Relaxed surfaces of RhO2 (P42/mnm)

Miller indices refer to the conventional cell with roughly a = 4.5 Å, c = 3.1 Å. A slab's termination, or an adsorbate's site, needn't be the most stable one. Unless it was free, the lattice is the bulk crystal's, which may come from another functional.

A (110) slab with H added as an adsorbate (1 H, 24 O and 12 Rh atoms), relaxed in RPBE with the first 22 atoms held:
37
Lattice="6.2495 0 0 0 6.4631 0 0 0 23.3007" pbc="T T F"
O 0 0 5.931
O 3.125 0 5.931
O 1.562 2.006 7.04
O 4.687 2.006 7.04
O 1.562 4.457 7.04
O 4.687 4.457 7.04
Rh 1.562 0 7.126
Rh 4.687 0 7.126
Rh 0 3.232 7.22
Rh 3.125 3.232 7.22
O 0 0 8.405
O 3.125 0 8.405
O 0 3.232 9.142
O 3.125 3.232 9.142
Rh 0 0 10.4
Rh 3.125 0 10.4
O 1.562 1.252 10.4
O 4.687 1.252 10.4
Rh 1.562 3.232 10.4
Rh 4.687 3.232 10.4
O 1.562 5.211 10.4
O 4.687 5.211 10.4
O 0 3.207 11.663
O 3.125 3.217 11.658
O 0 0.029 12.384
O 3.125 0.018 12.423
Rh 0 3.257 13.592
Rh 3.125 3.266 13.578
Rh 1.524 0.023 13.662
Rh 4.725 0.023 13.662
O 1.57 2.024 13.811
O 4.679 2.024 13.811
O 1.558 4.49 13.763
O 4.692 4.49 13.763
O 0 0.022 14.872
O 3.125 6.392 15.023
H 3.125 0.71 15.606

A (110) slab with H added as an adsorbate (1 H, 24 O and 12 Rh atoms), relaxed in RPBE with the first 22 atoms held:
37
Lattice="6.2495 0 0 0 6.4631 0 0 0 23.3007" pbc="T T F"
O 0 0 5.931
O 3.125 0 5.931
O 1.562 2.006 7.04
O 4.687 2.006 7.04
O 1.562 4.457 7.04
O 4.687 4.457 7.04
Rh 1.562 0 7.126
Rh 4.687 0 7.126
Rh 0 3.232 7.22
Rh 3.125 3.232 7.22
O 0 0 8.405
O 3.125 0 8.405
O 0 3.232 9.142
O 3.125 3.232 9.142
Rh 0 0 10.4
Rh 3.125 0 10.4
O 1.562 1.252 10.4
O 4.687 1.252 10.4
Rh 1.562 3.232 10.4
Rh 4.687 3.232 10.4
O 1.562 5.211 10.4
O 4.687 5.211 10.4
O 0 3.232 11.658
O 3.125 3.232 11.659
O 0 0 12.42
O 3.125 0 12.397
Rh 0 3.232 13.579
Rh 3.125 3.232 13.585
Rh 1.609 0 13.668
Rh 4.64 0 13.668
O 1.568 2 13.783
O 4.682 2 13.783
O 1.568 4.463 13.783
O 4.682 4.463 13.783
O 0 0 14.948
O 3.125 0 14.89
H 0 0 15.916

A (110) slab with CO added as an adsorbate (1 C, 25 O and 12 Rh atoms), relaxed in RPBE with the first 22 atoms held:
38
Lattice="6.2495 0 0 0 6.4631 0 0 0 23.3007" pbc="T T F"
O 0 0 5.931
O 3.125 0 5.931
O 1.562 2.006 7.04
O 4.687 2.006 7.04
O 1.562 4.457 7.04
O 4.687 4.457 7.04
Rh 1.562 0 7.126
Rh 4.687 0 7.126
Rh 0 3.232 7.22
Rh 3.125 3.232 7.22
O 0 0 8.405
O 3.125 0 8.405
O 0 3.232 9.142
O 3.125 3.232 9.142
Rh 0 0 10.4
Rh 3.125 0 10.4
O 1.562 1.252 10.4
O 4.687 1.252 10.4
Rh 1.562 3.232 10.4
Rh 4.687 3.232 10.4
O 1.562 5.211 10.4
O 4.687 5.211 10.4
O 3.125 3.235 11.625
O 0 3.233 11.672
O 0 6.461 12.392
O 3.125 6.461 12.388
Rh 3.125 3.23 13.525
O 1.597 1.982 13.709
O 4.653 1.982 13.709
Rh 0 3.229 13.736
O 1.596 4.476 13.713
O 4.653 4.476 13.713
Rh 1.566 6.461 13.662
Rh 4.684 6.461 13.662
O 0 6.462 14.873
O 3.125 6.462 14.872
C 0 3.223 15.637
O 0 3.219 16.782

A (110) slab with CO added as an adsorbate (1 C, 25 O and 12 Rh atoms), relaxed in RPBE with the first 22 atoms held:
38
Lattice="6.2495 0 0 0 6.4631 0 0 0 23.3007" pbc="T T F"
O 0 0 5.931
O 3.125 0 5.931
O 1.562 2.006 7.04
O 4.687 2.006 7.04
O 1.562 4.457 7.04
O 4.687 4.457 7.04
Rh 1.562 0 7.126
Rh 4.687 0 7.126
Rh 0 3.232 7.22
Rh 3.125 3.232 7.22
O 0 0 8.405
O 3.125 0 8.405
O 0 3.232 9.142
O 3.125 3.232 9.142
Rh 0 0 10.4
Rh 3.125 0 10.4
O 1.562 1.252 10.4
O 4.687 1.252 10.4
Rh 1.562 3.232 10.4
Rh 4.687 3.232 10.4
O 1.562 5.211 10.4
O 4.687 5.211 10.4
O 0 3.222 11.66
O 3.125 3.196 11.683
O 3.125 6.257 12.348
O 0 0.005 12.436
Rh 1.606 0.02 13.635
Rh 4.644 0.018 13.637
Rh 0 3.247 13.585
Rh 3.126 3.247 13.64
O 1.556 1.999 13.81
O 4.695 1.998 13.811
O 1.544 4.48 13.856
O 4.706 4.479 13.854
O 3.124 0.021 14.842
O 0.71 0.166 17.285
C 1.641 6.213 17.871
O 2.561 5.795 18.468

A (110) slab with N added as an adsorbate (1 N, 24 O and 12 Rh atoms), relaxed in RPBE with the first 22 atoms held:
37
Lattice="6.2495 0 0 0 6.4631 0 0 0 23.3007" pbc="T T F"
O 0 0 5.931
O 3.125 0 5.931
O 1.562 2.006 7.04
O 4.687 2.006 7.04
O 1.562 4.457 7.04
O 4.687 4.457 7.04
Rh 1.562 0 7.126
Rh 4.687 0 7.126
Rh 0 3.232 7.22
Rh 3.125 3.232 7.22
O 0 0 8.405
O 3.125 0 8.405
O 0 3.232 9.142
O 3.125 3.232 9.142
Rh 0 0 10.4
Rh 3.125 0 10.4
O 1.562 1.252 10.4
O 4.687 1.252 10.4
Rh 1.562 3.232 10.4
Rh 4.687 3.232 10.4
O 1.562 5.211 10.4
O 4.687 5.211 10.4
O 0 3.198 11.655
O 3.125 3.284 11.673
O 0 6.22 12.339
O 3.125 0.003 12.43
Rh 1.519 0.024 13.626
Rh 4.732 0.024 13.626
Rh 0.001 3.264 13.585
O 1.533 1.993 13.748
O 4.719 1.993 13.747
Rh 3.126 3.256 13.766
O 1.542 4.506 13.843
O 4.709 4.506 13.841
O 0.001 0.046 14.838
N 3.127 3.043 15.722
O 3.116 2.026 16.3

A (110) slab with N added as an adsorbate (1 N, 24 O and 12 Rh atoms), relaxed in RPBE with the first 22 atoms held:
37
Lattice="6.2495 0 0 0 6.4631 0 0 0 23.3007" pbc="T T F"
O 0 0 5.931
O 3.125 0 5.931
O 1.562 2.006 7.04
O 4.687 2.006 7.04
O 1.562 4.457 7.04
O 4.687 4.457 7.04
Rh 1.562 0 7.126
Rh 4.687 0 7.126
Rh 0 3.232 7.22
Rh 3.125 3.232 7.22
O 0 0 8.405
O 3.125 0 8.405
O 0 3.232 9.142
O 3.125 3.232 9.142
Rh 0 0 10.4
Rh 3.125 0 10.4
O 1.562 1.252 10.4
O 4.687 1.252 10.4
Rh 1.562 3.232 10.4
Rh 4.687 3.232 10.4
O 1.562 5.211 10.4
O 4.687 5.211 10.4
O 3.162 3.174 11.651
O 6.212 3.174 11.651
O 3.141 0.044 12.396
O 6.234 0.044 12.396
O 1.562 4.468 13.354
Rh 1.562 6.339 13.629
Rh 4.687 0.031 13.7
Rh 3.136 3.275 13.691
Rh 6.239 3.275 13.691
O 1.562 1.965 13.854
O 4.687 4.477 13.877
O 4.687 2.042 13.996
O 0.034 6.363 14.861
O 3.091 6.363 14.861
N 1.562 2.624 15.016

A (110) slab with N added as an adsorbate (1 N, 24 O and 12 Rh atoms), relaxed in RPBE with the first 22 atoms held:
37
Lattice="6.2495 0 0 0 6.4631 0 0 0 23.3007" pbc="T T F"
O 0 0 5.931
O 3.125 0 5.931
O 1.562 2.006 7.04
O 4.687 2.006 7.04
O 1.562 4.457 7.04
O 4.687 4.457 7.04
Rh 1.562 0 7.126
Rh 4.687 0 7.126
Rh 0 3.232 7.22
Rh 3.125 3.232 7.22
O 0 0 8.405
O 3.125 0 8.405
O 0 3.232 9.142
O 3.125 3.232 9.142
Rh 0 0 10.4
Rh 3.125 0 10.4
O 1.562 1.252 10.4
O 4.687 1.252 10.4
Rh 1.562 3.232 10.4
Rh 4.687 3.232 10.4
O 1.562 5.211 10.4
O 4.687 5.211 10.4
O 0 3.232 11.648
O 3.125 3.232 11.632
O 0 0 12.378
O 3.125 0 12.38
Rh 3.125 3.232 13.528
Rh 1.555 0 13.643
Rh 4.694 0 13.643
O 1.552 2.003 13.668
O 4.698 2.003 13.668
O 1.552 4.46 13.668
O 4.698 4.46 13.668
Rh 0 3.232 14.014
O 3.125 0 14.843
O 0 0 14.852
N 0 3.232 15.677

A (110) slab with N added as an adsorbate (1 N, 24 O and 12 Rh atoms), relaxed in RPBE with the first 22 atoms held:
37
Lattice="6.2495 0 0 0 6.4631 0 0 0 23.3007" pbc="T T F"
O 0 0 5.931
O 3.125 0 5.931
O 1.562 2.006 7.04
O 4.687 2.006 7.04
O 1.562 4.457 7.04
O 4.687 4.457 7.04
Rh 1.562 0 7.126
Rh 4.687 0 7.126
Rh 0 3.232 7.22
Rh 3.125 3.232 7.22
O 0 0 8.405
O 3.125 0 8.405
O 0 3.232 9.142
O 3.125 3.232 9.142
Rh 0 0 10.4
Rh 3.125 0 10.4
O 1.562 1.252 10.4
O 4.687 1.252 10.4
Rh 1.562 3.232 10.4
Rh 4.687 3.232 10.4
O 1.562 5.211 10.4
O 4.687 5.211 10.4
O 3.12 3.233 11.663
O 6.244 3.233 11.659
O 3.103 6.462 12.326
O 6.21 6.462 12.496
Rh 3.088 3.231 13.586
Rh 6.212 3.231 13.581
Rh 4.574 6.462 13.68
O 1.526 2.019 13.813
O 4.647 2.004 13.782
O 1.526 4.443 13.815
O 4.647 4.458 13.783
Rh 1.557 6.462 13.792
O 3.114 0 14.899
N 0.622 0 15.464
O 5.66 0 15.472

A (110) slab (12 O and 6 Rh atoms, net moment 3.1 μB), relaxed in r2SCAN:
18
Lattice="3.0887 0 0 0 6.3568 0 0 0 23.1599" pbc="T T F"
O 0 0 7.187
O 1.544 1.965 8.324
O 1.544 4.392 8.324
Rh 1.544 0 8.371
Rh 0 3.178 8.464
O 0 0 9.628
O 0 3.178 10.352
Rh 0 0 11.58
O 1.544 1.231 11.58
Rh 1.544 3.178 11.58
O 1.544 5.126 11.58
O 0 3.178 12.808
O 0 0 13.532
Rh 0 3.178 14.696
Rh 1.544 0 14.789
O 1.544 1.965 14.836
O 1.544 4.392 14.836
O 0 0 15.972

A (110) slab with H added as an adsorbate (1 H, 24 O and 12 Rh atoms, net moment 2.9 μB), relaxed in r2SCAN with the first 22 atoms held:
37
Lattice="6.1773 0 0 0 6.3568 0 0 0 23.1599" pbc="T T F"
O 0 0 5.937
O 3.089 0 5.937
Rh 1.544 0 7.121
Rh 4.633 0 7.121
O 1.544 1.965 7.074
O 4.633 1.965 7.074
O 1.544 4.392 7.074
O 4.633 4.392 7.074
Rh 0 3.178 7.214
Rh 3.089 3.178 7.214
O 0 0 8.378
O 3.089 0 8.378
O 0 3.178 9.102
O 3.089 3.178 9.102
Rh 0 0 10.33
Rh 3.089 0 10.33
O 1.544 1.231 10.33
O 4.633 1.231 10.33
Rh 1.544 3.178 10.33
Rh 4.633 3.178 10.33
O 1.544 5.126 10.33
O 4.633 5.126 10.33
O 0 3.214 11.567
O 3.089 3.213 11.559
O 0 6.319 12.265
O 3.089 6.329 12.29
Rh 3.089 3.136 13.445
Rh 0 3.143 13.459
Rh 1.508 6.324 13.519
Rh 4.669 6.324 13.519
O 1.54 1.925 13.579
O 4.638 1.925 13.579
O 1.549 4.361 13.648
O 4.628 4.361 13.648
O 0 6.331 14.718
O 3.089 0.056 14.843
H 3.089 5.648 15.43

A (110) slab with H added as an adsorbate (1 H, 24 O and 12 Rh atoms, net moment 2.8 μB), relaxed in r2SCAN with the first 22 atoms held:
37
Lattice="6.1773 0 0 0 6.3568 0 0 0 23.1599" pbc="T T F"
O 0 0 5.937
O 3.089 0 5.937
Rh 1.544 0 7.121
Rh 4.633 0 7.121
O 1.544 1.965 7.074
O 4.633 1.965 7.074
O 1.544 4.392 7.074
O 4.633 4.392 7.074
Rh 0 3.178 7.214
Rh 3.089 3.178 7.214
O 0 0 8.378
O 3.089 0 8.378
O 0 3.178 9.102
O 3.089 3.178 9.102
Rh 0 0 10.33
Rh 3.089 0 10.33
O 1.544 1.231 10.33
O 4.633 1.231 10.33
Rh 1.544 3.178 10.33
Rh 4.633 3.178 10.33
O 1.544 5.126 10.33
O 4.633 5.126 10.33
O 0 3.178 11.558
O 3.089 3.178 11.562
O 0 0 12.29
O 3.089 0 12.273
Rh 0 3.178 13.446
Rh 1.588 0 13.523
Rh 4.59 0 13.523
Rh 3.089 3.178 13.451
O 1.549 1.961 13.607
O 4.628 1.961 13.607
O 1.549 4.396 13.607
O 4.628 4.396 13.607
O 3.089 0 14.729
O 0 0 14.784
H 6.176 0 15.743

A (110) slab with CO added as an adsorbate (1 C, 25 O and 12 Rh atoms, net moment 5.8 μB), relaxed in r2SCAN with the first 22 atoms held:
38
Lattice="6.1773 0 0 0 6.3568 0 0 0 23.1599" pbc="T T F"
O 0 0 5.937
O 3.089 0 5.937
Rh 1.544 0 7.121
Rh 4.633 0 7.121
O 1.544 1.965 7.074
O 4.633 1.965 7.074
O 1.544 4.392 7.074
O 4.633 4.392 7.074
Rh 0 3.178 7.214
Rh 3.089 3.178 7.214
O 0 0 8.378
O 3.089 0 8.378
O 0 3.178 9.102
O 3.089 3.178 9.102
Rh 0 0 10.33
Rh 3.089 0 10.33
O 1.544 1.231 10.33
O 4.633 1.231 10.33
Rh 1.544 3.178 10.33
Rh 4.633 3.178 10.33
O 1.544 5.126 10.33
O 4.633 5.126 10.33
O 3.089 3.176 11.533
O 0 3.178 11.57
O 0 6.352 12.281
O 3.089 6.351 12.276
Rh 3.089 3.171 13.401
O 1.571 1.942 13.543
O 4.607 1.942 13.543
O 1.571 4.401 13.547
O 4.607 4.401 13.547
Rh 4.629 6.35 13.529
Rh 1.549 6.35 13.529
Rh 0 3.172 13.591
O 0 6.351 14.726
O 3.089 6.351 14.72
C 0.001 3.169 15.476
O 0.002 3.162 16.606

A (110) slab with CO added as an adsorbate (1 C, 25 O and 12 Rh atoms, net moment 6.6 μB), relaxed in r2SCAN with the first 22 atoms held:
38
Lattice="6.1773 0 0 0 6.3568 0 0 0 23.1599" pbc="T T F"
O 0 0 5.937
O 3.089 0 5.937
Rh 1.544 0 7.121
Rh 4.633 0 7.121
O 1.544 1.965 7.074
O 4.633 1.965 7.074
O 1.544 4.392 7.074
O 4.633 4.392 7.074
Rh 0 3.178 7.214
Rh 3.089 3.178 7.214
O 0 0 8.378
O 3.089 0 8.378
O 0 3.178 9.102
O 3.089 3.178 9.102
Rh 0 0 10.33
Rh 3.089 0 10.33
O 1.544 1.231 10.33
O 4.633 1.231 10.33
Rh 1.544 3.178 10.33
Rh 4.633 3.178 10.33
O 1.544 5.126 10.33
O 4.633 5.126 10.33
O 3.093 3.179 11.569
O 6.173 3.179 11.569
O 3.101 0 12.286
O 6.165 0 12.286
Rh 1.544 0 13.54
Rh 4.633 0.001 13.481
Rh 3.091 3.179 13.467
Rh 6.175 3.179 13.467
O 1.544 1.953 13.605
O 1.544 4.404 13.606
O 4.633 1.944 13.652
O 4.633 4.415 13.652
O 0.439 0.001 15.191
O 2.65 0.001 15.191
C 1.544 0.006 15.984
O 1.544 0.014 17.173

A (110) slab with N added as an adsorbate (1 N, 24 O and 12 Rh atoms, net moment 4.2 μB), relaxed in r2SCAN with the first 22 atoms held:
37
Lattice="6.1773 0 0 0 6.3568 0 0 0 23.1599" pbc="T T F"
O 0 0 5.937
O 3.089 0 5.937
Rh 1.544 0 7.121
Rh 4.633 0 7.121
O 1.544 1.965 7.074
O 4.633 1.965 7.074
O 1.544 4.392 7.074
O 4.633 4.392 7.074
Rh 0 3.178 7.214
Rh 3.089 3.178 7.214
O 0 0 8.378
O 3.089 0 8.378
O 0 3.178 9.102
O 3.089 3.178 9.102
Rh 0 0 10.33
Rh 3.089 0 10.33
O 1.544 1.231 10.33
O 4.633 1.231 10.33
Rh 1.544 3.178 10.33
Rh 4.633 3.178 10.33
O 1.544 5.126 10.33
O 4.633 5.126 10.33
O 3.123 3.109 11.557
O 6.143 3.109 11.557
O 3.103 0.061 12.28
O 6.163 0.061 12.28
O 1.544 4.405 13.147
Rh 3.097 3.225 13.538
Rh 6.169 3.225 13.538
Rh 1.544 6.247 13.504
Rh 4.633 0.037 13.559
O 1.544 1.942 13.696
O 4.633 4.411 13.676
O 4.633 2.007 13.845
O 0.036 6.277 14.718
O 3.052 6.277 14.718
N 1.544 2.618 14.842

A (110) slab with N added as an adsorbate (1 N, 24 O and 12 Rh atoms, net moment 3.1 μB), relaxed in r2SCAN with the first 22 atoms held:
37
Lattice="6.1773 0 0 0 6.3568 0 0 0 23.1599" pbc="T T F"
O 0 0 5.937
O 3.089 0 5.937
Rh 1.544 0 7.121
Rh 4.633 0 7.121
O 1.544 1.965 7.074
O 4.633 1.965 7.074
O 1.544 4.392 7.074
O 4.633 4.392 7.074
Rh 0 3.178 7.214
Rh 3.089 3.178 7.214
O 0 0 8.378
O 3.089 0 8.378
O 0 3.178 9.102
O 3.089 3.178 9.102
Rh 0 0 10.33
Rh 3.089 0 10.33
O 1.544 1.231 10.33
O 4.633 1.231 10.33
Rh 1.544 3.178 10.33
Rh 4.633 3.178 10.33
O 1.544 5.126 10.33
O 4.633 5.126 10.33
O 3.089 3.178 11.538
O 0 3.178 11.568
O 0 0 12.265
O 3.089 0 12.262
Rh 3.089 3.178 13.405
Rh 1.54 0 13.512
Rh 4.637 0 13.512
O 1.547 1.96 13.525
O 4.63 1.96 13.525
O 1.547 4.397 13.525
O 4.63 4.397 13.525
Rh 0 3.178 13.744
O 0 0 14.707
O 3.089 0 14.701
N 0 3.178 15.444

A (110) slab with N added as an adsorbate (1 N, 24 O and 12 Rh atoms, net moment 2.5 μB), relaxed in r2SCAN with the first 22 atoms held:
37
Lattice="6.1773 0 0 0 6.3568 0 0 0 23.1599" pbc="T T F"
O 0 0 5.937
O 3.089 0 5.937
Rh 1.544 0 7.121
Rh 4.633 0 7.121
O 1.544 1.965 7.074
O 4.633 1.965 7.074
O 1.544 4.392 7.074
O 4.633 4.392 7.074
Rh 0 3.178 7.214
Rh 3.089 3.178 7.214
O 0 0 8.378
O 3.089 0 8.378
O 0 3.178 9.102
O 3.089 3.178 9.102
Rh 0 0 10.33
Rh 3.089 0 10.33
O 1.544 1.231 10.33
O 4.633 1.231 10.33
Rh 1.544 3.178 10.33
Rh 4.633 3.178 10.33
O 1.544 5.126 10.33
O 4.633 5.126 10.33
O 3.101 3.198 11.546
O 6.173 3.099 11.573
O 6.149 0.04 12.284
O 3.061 0.051 12.284
O 1.49 4.403 13.446
Rh 4.596 0.045 13.547
Rh 3.076 3.23 13.524
Rh 6.097 3.238 13.494
Rh 1.506 6.277 13.531
O 4.573 4.44 13.641
O 4.614 2.008 13.697
O 1.533 1.956 13.817
O 3.041 6.334 14.736
O 6.159 6.343 14.728
N 2.059 2.388 14.978

A (110) slab with N added as an adsorbate (1 N, 24 O and 12 Rh atoms, net moment 3 μB), relaxed in r2SCAN with the first 22 atoms held:
37
Lattice="6.1773 0 0 0 6.3568 0 0 0 23.1599" pbc="T T F"
O 0 0 5.937
O 3.089 0 5.937
Rh 1.544 0 7.121
Rh 4.633 0 7.121
O 1.544 1.965 7.074
O 4.633 1.965 7.074
O 1.544 4.392 7.074
O 4.633 4.392 7.074
Rh 0 3.178 7.214
Rh 3.089 3.178 7.214
O 0 0 8.378
O 3.089 0 8.378
O 0 3.178 9.102
O 3.089 3.178 9.102
Rh 0 0 10.33
Rh 3.089 0 10.33
O 1.544 1.231 10.33
O 4.633 1.231 10.33
Rh 1.544 3.178 10.33
Rh 4.633 3.178 10.33
O 1.544 5.126 10.33
O 4.633 5.126 10.33
O 3.085 3.168 11.565
O 6.174 3.167 11.56
O 3.072 0.009 12.21
O 6.146 0.007 12.346
Rh 6.145 3.185 13.447
Rh 4.528 0.008 13.536
Rh 3.058 3.186 13.452
Rh 1.544 0.007 13.632
O 1.514 1.985 13.641
O 4.596 1.971 13.616
O 1.514 4.387 13.624
O 4.595 4.4 13.601
O 3.078 0.003 14.741
N 0.611 0.001 15.273
O 5.587 0 15.272

A (110) slab with O added as an adsorbate (25 O and 12 Rh atoms, net moment 2.3 μB), relaxed in r2SCAN with the first 22 atoms held:
37
Lattice="6.1773 0 0 0 6.3568 0 0 0 23.1599" pbc="T T F"
O 0 0 5.937
O 3.089 0 5.937
Rh 1.544 0 7.121
Rh 4.633 0 7.121
O 1.544 1.965 7.074
O 4.633 1.965 7.074
O 1.544 4.392 7.074
O 4.633 4.392 7.074
Rh 0 3.178 7.214
Rh 3.089 3.178 7.214
O 0 0 8.378
O 3.089 0 8.378
O 0 3.178 9.102
O 3.089 3.178 9.102
Rh 0 0 10.33
Rh 3.089 0 10.33
O 1.544 1.231 10.33
O 4.633 1.231 10.33
Rh 1.544 3.178 10.33
Rh 4.633 3.178 10.33
O 1.544 5.126 10.33
O 4.633 5.126 10.33
O 0 3.179 11.54
O 3.089 3.179 11.574
O 0 6.355 12.261
O 3.089 6.355 12.264
Rh 0 3.177 13.404
O 1.532 1.955 13.518
O 4.645 1.955 13.518
O 1.532 4.399 13.521
O 4.645 4.399 13.521
Rh 1.544 6.356 13.513
Rh 4.633 6.356 13.513
Rh 3.089 3.177 13.647
O 0 6.356 14.697
O 3.089 6.356 14.699
O 3.089 3.175 15.391

A (110) slab with O added as an adsorbate (25 O and 12 Rh atoms, net moment 6.5 μB), relaxed in r2SCAN with the first 22 atoms held:
37
Lattice="6.1773 0 0 0 6.3568 0 0 0 23.1599" pbc="T T F"
O 0 0 5.937
O 3.089 0 5.937
Rh 1.544 0 7.121
Rh 4.633 0 7.121
O 1.544 1.965 7.074
O 4.633 1.965 7.074
O 1.544 4.392 7.074
O 4.633 4.392 7.074
Rh 0 3.178 7.214
Rh 3.089 3.178 7.214
O 0 0 8.378
O 3.089 0 8.378
O 0 3.178 9.102
O 3.089 3.178 9.102
Rh 0 0 10.33
Rh 3.089 0 10.33
O 1.544 1.231 10.33
O 4.633 1.231 10.33
Rh 1.544 3.178 10.33
Rh 4.633 3.178 10.33
O 1.544 5.126 10.33
O 4.633 5.126 10.33
O 3.089 3.303 11.543
O 0 3.304 11.569
O 3.089 6.056 12.261
O 0 6.216 12.292
O 1.592 1.843 13.2
O 4.585 1.843 13.2
Rh 3.089 3.094 13.412
Rh 0 2.984 13.515
Rh 1.577 6.287 13.511
Rh 4.6 6.287 13.511
O 1.528 4.268 13.799
O 4.649 4.268 13.799
O 3.089 0.069 14.684
O 0 0.454 14.796
O 0 1.779 15.173

A (110) slab with O2H added as an adsorbate (1 H, 26 O and 12 Rh atoms, net moment 4 μB), relaxed in r2SCAN with the first 22 atoms held:
39
Lattice="6.1773 0 0 0 6.3568 0 0 0 23.1599" pbc="T T F"
O 0 0 5.937
O 3.089 0 5.937
Rh 1.544 0 7.121
Rh 4.633 0 7.121
O 1.544 1.965 7.074
O 4.633 1.965 7.074
O 1.544 4.392 7.074
O 4.633 4.392 7.074
Rh 0 3.178 7.214
Rh 3.089 3.178 7.214
O 0 0 8.378
O 3.089 0 8.378
O 0 3.178 9.102
O 3.089 3.178 9.102
Rh 0 0 10.33
Rh 3.089 0 10.33
O 1.544 1.231 10.33
O 4.633 1.231 10.33
Rh 1.544 3.178 10.33
Rh 4.633 3.178 10.33
O 1.544 5.126 10.33
O 4.633 5.126 10.33
O 0.042 3.213 11.563
O 3.044 3.216 11.556
O 0.023 6.302 12.264
O 3.064 6.309 12.264
O 4.634 1.909 13.215
O 4.62 4.374 13.423
Rh 3.115 3.138 13.474
Rh 6.129 3.139 13.523
Rh 1.54 6.329 13.54
Rh 4.635 6.325 13.482
O 1.537 1.93 13.584
O 1.541 4.365 13.69
O 6.135 0.012 14.701
O 3.14 0.09 14.706
O 5.584 2.949 15.409
O 4.143 2.879 15.522
H 4.009 1.925 15.712

A (110) slab (24 O and 12 Rh atoms, net moment 5.7 μB), relaxed in r2SCAN with the first 22 atoms held:
36
Lattice="6.1773 0 0 0 6.3568 0 0 0 23.1599" pbc="T T F"
O 0 0 5.937
O 3.089 0 5.937
Rh 1.544 0 7.121
Rh 4.633 0 7.121
O 1.544 1.965 7.074
O 4.633 1.965 7.074
O 1.544 4.392 7.074
O 4.633 4.392 7.074
Rh 0 3.178 7.214
Rh 3.089 3.178 7.214
O 0 0 8.378
O 3.089 0 8.378
O 0 3.178 9.102
O 3.089 3.178 9.102
Rh 0 0 10.33
Rh 3.089 0 10.33
O 1.544 1.231 10.33
O 4.633 1.231 10.33
Rh 1.544 3.178 10.33
Rh 4.633 3.178 10.33
O 1.544 5.126 10.33
O 4.633 5.126 10.33
O 0 3.185 11.557
O 3.089 3.184 11.557
O -0.001 6.353 12.281
O 3.089 6.353 12.281
Rh -0.001 3.175 13.445
Rh 3.088 3.174 13.445
Rh 1.544 6.352 13.537
Rh 4.633 6.352 13.537
O 1.544 1.96 13.58
O 4.633 1.96 13.581
O 1.544 4.388 13.584
O 4.632 4.387 13.585
O 3.088 0 14.721
O 0 6.356 14.721

A (110) slab with CO2H added as an adsorbate (1 C, 1 H, 26 O and 12 Rh atoms, net moment 6.8 μB), relaxed in r2SCAN with the first 22 atoms held:
40
Lattice="6.1773 0 0 0 6.3568 0 0 0 23.1599" pbc="T T F"
O 0 0 5.937
O 3.089 0 5.937
Rh 1.544 0 7.121
Rh 4.633 0 7.121
O 1.544 1.965 7.074
O 4.633 1.965 7.074
O 1.544 4.392 7.074
O 4.633 4.392 7.074
Rh 0 3.178 7.214
Rh 3.089 3.178 7.214
O 0 0 8.378
O 3.089 0 8.378
O 0 3.178 9.102
O 3.089 3.178 9.102
Rh 0 0 10.33
Rh 3.089 0 10.33
O 1.544 1.231 10.33
O 4.633 1.231 10.33
Rh 1.544 3.178 10.33
Rh 4.633 3.178 10.33
O 1.544 5.126 10.33
O 4.633 5.126 10.33
O 3.089 3.105 11.543
O 0 3.094 11.572
O 0.001 0.118 12.298
O 3.09 0.234 12.277
Rh 3.09 3.256 13.415
O 1.578 4.507 13.359
O 4.601 4.507 13.357
Rh 1.594 0.085 13.507
Rh 4.587 0.083 13.508
Rh 0 3.321 13.487
O 1.548 2.06 13.722
O 4.631 2.06 13.724
O 3.09 6.343 14.719
O 0.002 6.188 14.962
O 0.005 3.951 15.495
C 0.021 5.162 15.772
H 0.074 0.08 17.124
O 0.064 5.471 17.06

A (110) slab with CO2H added as an adsorbate (1 C, 1 H, 26 O and 12 Rh atoms, net moment 2.3 μB), relaxed in r2SCAN with the first 22 atoms held:
40
Lattice="6.1773 0 0 0 6.3568 0 0 0 23.1599" pbc="T T F"
O 0 0 5.937
O 3.089 0 5.937
Rh 1.544 0 7.121
Rh 4.633 0 7.121
O 1.544 1.965 7.074
O 4.633 1.965 7.074
O 1.544 4.392 7.074
O 4.633 4.392 7.074
Rh 0 3.178 7.214
Rh 3.089 3.178 7.214
O 0 0 8.378
O 3.089 0 8.378
O 0 3.178 9.102
O 3.089 3.178 9.102
Rh 0 0 10.33
Rh 3.089 0 10.33
O 1.544 1.231 10.33
O 4.633 1.231 10.33
Rh 1.544 3.178 10.33
Rh 4.633 3.178 10.33
O 1.544 5.126 10.33
O 4.633 5.126 10.33
O 3.12 3.178 11.557
O 6.146 3.178 11.557
O 3.103 0 12.263
O 6.163 0 12.263
O 1.544 1.947 13.393
O 1.544 4.41 13.392
Rh 1.544 0 13.499
Rh 4.633 0 13.536
Rh 0.022 3.178 13.498
Rh 3.067 3.179 13.498
O 4.633 1.957 13.586
O 4.633 4.4 13.585
O 0.029 0 14.709
O 3.06 0 14.709
O 0.389 3.18 15.51
O 2.7 3.18 15.51
C 1.544 3.181 16.022
H 1.544 3.184 17.119
